Relaxed surfaces of Ag2STeCs2 (Pmma)

Miller indices refer to the conventional cell with roughly a = 6.7 Å, b = 6.7 Å, c = 7.9 Å. A slab's termination, or an adsorbate's site, needn't be the most stable one. Unless it was free, the lattice is the bulk crystal's, which may come from another functional.

A (001) slab (8 Ag, 8 Cs, 4 S and 4 Te atoms), relaxed in r2SCAN+rVV10:
24
Lattice="6.6342 0 0 0 6.6046 0 0 0 30.2591" pbc="T T F"
Cs 0 4.953 7.994
Cs 3.317 1.651 8.17
S 0 1.651 9.401
Te 3.317 4.953 9.48
Ag 1.43 3.317 10.974
Ag 5.204 3.317 10.974
Ag 1.43 6.59 10.974
Ag 5.204 6.59 10.974
Te 3.317 1.651 12.44
S 0 4.953 12.591
Cs 3.317 4.953 13.777
Cs 0 1.651 13.953
Cs 0 4.953 16.306
Cs 3.317 1.651 16.482
S 0 1.651 17.668
Te 3.317 4.953 17.819
Ag 1.43 0.015 19.285
Ag 5.204 0.015 19.285
Ag 1.43 3.287 19.285
Ag 5.204 3.287 19.285
Te 3.317 1.651 20.779
S 0 4.953 20.858
Cs 3.317 4.953 22.089
Cs 0 1.651 22.265

A (100) slab (16 Ag, 16 Cs, 8 S and 8 Te atoms), relaxed in r2SCAN+rVV10 with the first 20 atoms held:
48
Lattice="8.0438 0 0 0 13.2684 0 0 0 29.5893" pbc="T T F"
S 1.558 0 13.143
Cs 5.126 0 13.143
Cs 2.723 3.317 13.143
Te 6.583 3.317 13.143
S 1.558 6.634 13.143
Cs 5.126 6.634 13.143
Cs 2.723 9.951 13.143
Te 6.583 9.951 13.143
Ag 0 1.449 14.795
Ag 0 5.186 14.795
Ag 0 8.083 14.795
Ag 0 11.82 14.795
Cs 2.918 0 16.446
S 6.486 0 16.446
Te 1.461 3.317 16.446
Cs 5.321 3.317 16.446
Cs 2.918 6.634 16.446
S 6.486 6.634 16.446
Te 1.461 9.951 16.446
Cs 5.321 9.951 16.446
Cs 2.587 0 8.034
Cs 0.96 6.634 8.113
S 5.659 0 9.009
Ag 7.519 1.446 9.085
Ag 7.519 11.822 9.085
Te 1.345 3.235 9.544
Te 1.345 10.033 9.544
Cs 5.108 3.71 9.618
Cs 5.108 9.559 9.618
S 6.444 6.634 10.075
Ag 0.063 5.176 11.437
Ag 0.063 8.092 11.437
Ag 0.243 1.57 11.722
Ag 0.243 11.699 11.722
Ag 7.801 5.065 17.867
Ag 7.801 8.204 17.867
Ag 7.981 1.458 18.152
Ag 7.981 11.81 18.152
S 1.6 0 19.515
Cs 2.936 2.925 19.971
Te 6.699 3.399 20.045
Te 6.699 9.869 20.045
Cs 2.936 10.344 19.971
Ag 0.524 5.188 20.504
Ag 0.524 8.08 20.504
S 2.384 6.634 20.581
Cs 7.084 0 21.476
Cs 5.457 6.634 21.555

A (010) slab (16 Ag, 16 Cs, 8 S and 8 Te atoms), relaxed in r2SCAN+rVV10 with the first 20 atoms held:
48
Lattice="8.0438 0 0 0 13.2093 0 0 0 29.6484" pbc="T T F"
Cs 2.723 1.651 12.956
Te 6.583 1.651 12.956
Te 1.461 4.953 12.956
Cs 5.321 4.953 12.956
Cs 2.723 8.256 12.956
Te 6.583 8.256 12.956
Te 1.461 11.558 12.956
Cs 5.321 11.558 12.956
Ag 0 0 14.824
Ag 0 3.302 14.824
Ag 0 6.605 14.824
Ag 0 9.907 14.824
S 1.558 1.651 16.273
Cs 5.126 1.651 16.273
Cs 2.918 4.953 16.273
S 6.486 4.953 16.273
S 1.558 8.256 16.273
Cs 5.126 8.256 16.273
Cs 2.918 11.558 16.273
S 6.486 11.558 16.273
Cs 1.497 4.953 8.321
S 6.24 11.558 8.26
Ag 7.947 9.982 8.618
Ag 7.947 13.135 8.618
Cs 5.147 1.974 9.181
Cs 5.147 7.933 9.181
Cs 3.001 11.558 9.28
S 1.477 1.548 9.426
S 1.477 8.359 9.426
S 6.522 4.953 9.73
Ag 8.019 3.271 10.981
Ag 8.019 6.636 10.981
Ag 0.245 0.253 11.31
Ag 0.245 9.654 11.31
Ag 7.898 3.115 17.617
Ag 7.898 6.792 17.617
Ag 8.008 10.098 17.891
Ag 8.008 13.019 17.891
Te 6.562 1.633 19.623
Cs 5.062 4.953 19.647
Te 6.562 8.274 19.623
Te 1.675 11.558 19.658
Cs 2.778 1.627 19.787
Cs 2.778 8.28 19.787
Ag 0.109 3.516 20.539
Ag 0.109 6.391 20.539
Cs 6.423 11.558 21.238
Te 1.965 4.953 21.712

A (102) slab (12 Ag, 12 Cs, 6 S and 6 Te atoms), relaxed in r2SCAN+rVV10 with the first 16 atoms held:
36
Lattice="6.6342 0 0 0 15.4657 0 0 0 28.068" pbc="T T F"
Cs 0 11.081 11.625
S 0 3.584 12.013
Te 3.317 11.838 12.87
Cs 3.317 4.19 13.008
Ag 1.449 14.008 13.258
Ag 5.186 14.008 13.258
Cs 3.317 8.361 13.509
Te 3.317 0.713 13.647
S 0 8.967 14.504
Cs 0 1.47 14.892
Ag 1.449 11.188 14.976
Ag 5.186 11.188 14.976
Cs 0 5.439 15.06
S 0 13.408 15.448
Te 3.317 6.197 16.305
Cs 3.317 14.014 16.443
Cs 0 1.035 7.996
Te 3.317 1.858 9.115
Te 3.317 6.233 9.861
Cs 3.317 13.793 9.899
Ag 1.698 3.935 10.133
Ag 4.936 3.935 10.133
S 0 14.58 11.007
Cs 0 7.031 11.151
Ag 1.512 1.242 11.411
Ag 5.122 1.242 11.411
Ag 1.42 8.498 16.731
Ag 5.215 8.498 16.731
Te 3.317 10.553 17.232
Cs 3.317 2.73 17.789
S 0 3.675 18.062
Ag 1.356 5.846 18.174
Ag 5.279 5.846 18.174
Cs 0 11.476 18.452
S 0 7.966 18.987
Cs 3.317 8.155 20.045

A (102) slab (12 Ag, 12 Cs, 6 S and 6 Te atoms), relaxed in r2SCAN+rVV10 with the first 16 atoms held:
36
Lattice="6.6342 0 0 0 15.4657 0 0 0 26.6853" pbc="T T F"
Cs 0 12.752 11.541
Ag 1.449 7.004 11.625
Ag 5.186 7.004 11.625
Cs 0 1.256 11.709
S 0 9.225 12.097
Te 3.317 2.014 12.954
Cs 3.317 9.831 13.092
Ag 1.449 4.184 13.343
Ag 5.186 4.184 13.343
Cs 3.317 14.002 13.593
Te 3.317 6.354 13.731
S 0 14.608 14.588
Cs 0 7.111 14.976
Ag 1.449 1.363 15.06
Ag 5.186 1.363 15.06
Cs 0 11.081 15.145
Cs 5.171 15.26 7.581
Cs 6.616 6.345 8.16
S 1.603 0.875 8.555
Te 3.293 7.631 9.099
Ag 2.357 14.302 9.369
Cs 3.146 3.876 9.922
Te 3.326 11.923 10.016
Ag 5.058 9.429 10.145
Ag 1.632 9.556 10.164
S 6.604 4.838 11.154
S 0.03 3.53 15.531
Ag 5.002 14.277 16.522
Ag 1.576 14.404 16.54
Te 3.309 11.91 16.669
Cs 3.489 4.491 16.763
Ag 4.277 9.531 17.316
Te 3.341 0.736 17.587
S 5.031 7.492 18.131
Cs 0.018 2.022 18.526
Cs 1.464 8.573 19.104

A (010) slab (8 Ag, 8 Cs, 4 S and 4 Te atoms), relaxed in r2SCAN+rVV10 with the first 8 atoms held:
24
Lattice="6.6046 0 0 0 8.0438 0 0 0 29.6484" pbc="T T F"
Ag 0 0 12.956
Ag 3.302 0 12.956
Te 1.651 1.461 14.824
Cs 4.953 2.723 14.824
Cs 1.651 5.321 14.824
Te 4.953 6.583 14.824
Ag 0 0 16.693
Ag 3.302 0 16.693
Cs 1.651 6.095 7.418
Te 4.953 7.73 7.842
Ag 3.462 7.862 10.099
Ag 6.445 7.862 10.099
Cs 1.651 2.696 11.099
Cs 4.953 5.031 11.304
S 1.651 6.565 11.287
S 4.953 1.61 11.627
S 1.651 6.434 18.022
Cs 1.651 3.013 18.344
S 4.953 1.479 18.361
Cs 4.953 5.347 18.549
Ag 0.16 0.182 19.55
Ag 3.143 0.182 19.55
Te 1.651 0.314 21.806
Cs 4.953 1.949 22.23

A (001) slab (12 Ag, 12 Cs, 6 S and 6 Te atoms), relaxed in r2SCAN+rVV10 with the first 12 atoms held:
36
Lattice="6.6342 0 0 0 6.6046 0 0 0 38.3029" pbc="T T F"
Cs 0 4.953 16.234
Cs 3.317 1.651 16.428
S 0 1.651 17.593
Te 3.317 4.953 17.691
Ag 1.449 0 19.151
Ag 5.186 0 19.151
Ag 1.449 3.302 19.151
Ag 5.186 3.302 19.151
Te 3.317 1.651 20.612
S 0 4.953 20.71
Cs 3.317 4.953 21.875
Cs 0 1.651 22.069
Cs 0 4.953 7.915
Cs 3.317 1.651 8.085
S 0 1.651 9.313
Te 3.317 4.953 9.398
Ag 1.431 3.314 10.89
Ag 5.204 3.314 10.89
Ag 1.431 6.593 10.89
Ag 5.204 6.593 10.89
Te 3.317 1.651 12.357
S 0 4.953 12.507
Cs 3.317 4.953 13.688
Cs 0 1.651 13.874
Cs 0 4.953 24.429
Cs 3.317 1.651 24.615
S 0 1.651 25.796
Te 3.317 4.953 25.946
Ag 1.431 0.012 27.413
Ag 5.204 0.012 27.413
Ag 1.431 3.291 27.413
Ag 5.204 3.291 27.413
Te 3.317 1.651 28.905
S 0 4.953 28.989
Cs 3.317 4.953 30.218
Cs 0 1.651 30.388
